Relaxed point defects in Hf12O23 (Cm)

Each is one defect in a periodic cell, named by the atoms that it adds and removes. Nearby atoms may have rearranged, and its site needn't be the most stable one. Unless it was free, the lattice is the bulk crystal's, which may come from another functional.

One Hf vacancy (Hf23O46), relaxed in r2SCAN:
69
Lattice="-2.8521 5.981 -7.4372 -2.8521 -5.981 -7.4372 -16.9964 0 -14.8728" pbc="T T T"
O -19.6 -1.991 -24.385
O -19.6 1.991 -24.385
O -16.083 0 -23.045
Hf -19.826 -1.996 -22.345
Hf -19.826 1.996 -22.345
O -19.26 -3.97 -22.218
O -19.305 0 -22.194
O -19.26 3.97 -22.218
Hf -14.147 0 -22.097
O -17.823 -1.96 -21.557
O -17.823 1.96 -21.557
Hf -17.274 -3.924 -21.435
Hf -17.356 0 -21.425
Hf -17.274 3.924 -21.435
O -15.358 0 -20.524
O -17.578 -3.913 -19.38
O -17.605 0 -19.389
O -17.578 3.913 -19.38
Hf -15.591 -3.955 -18.649
Hf -15.591 3.955 -18.649
Hf -15.607 0 -18.483
O -15.158 -1.967 -18.327
O -15.158 1.967 -18.327
O -13.61 -3.996 -17.922
O -13.61 3.996 -17.922
O -13.621 0 -17.823
Hf -13.089 -2.005 -17.67
Hf -13.089 2.005 -17.67
O -11.099 -1.979 -16.971
O -11.099 1.979 -16.971
O -17.034 0 -16.841
O -13.34 -2.118 -15.677
O -13.34 2.118 -15.677
O -10.792 -4.087 -14.985
O -10.792 4.087 -14.985
Hf -11.217 -1.929 -14.891
O -11.339 0 -14.856
Hf -11.217 1.929 -14.891
Hf -16.781 0 -14.806
O -9.398 -2.064 -14.139
O -14.887 0 -14.098
O -9.398 2.064 -14.139
Hf -8.874 -3.938 -14.004
Hf -8.874 3.938 -14.004
O -6.822 0 -13.419
O -12.473 -2.164 -13.224
O -12.473 2.164 -13.224
O -9.082 -3.951 -11.932
O -9.082 3.951 -11.932
Hf -6.865 0 -11.478
Hf -7.118 -3.962 -11.213
Hf -7.118 3.962 -11.213
O -6.513 -2.003 -11.122
O -12.319 0 -11.066
O -6.513 2.003 -11.122
O -8.524 0 -10.451
O -5.026 0 -10.513
O -5.141 -4.024 -10.269
Hf -4.595 -2.013 -10.251
Hf -4.595 2.013 -10.251
O -5.141 4.024 -10.269
Hf -10.42 0 -10.141
O -4.809 -1.907 -8.23
O -4.809 1.907 -8.23
O -6.551 0 -6.473
O -3.993 -2.025 -5.812
O -3.993 2.025 -5.812
O -3.753 0 -3.728
Hf -1.815 0 -3.013
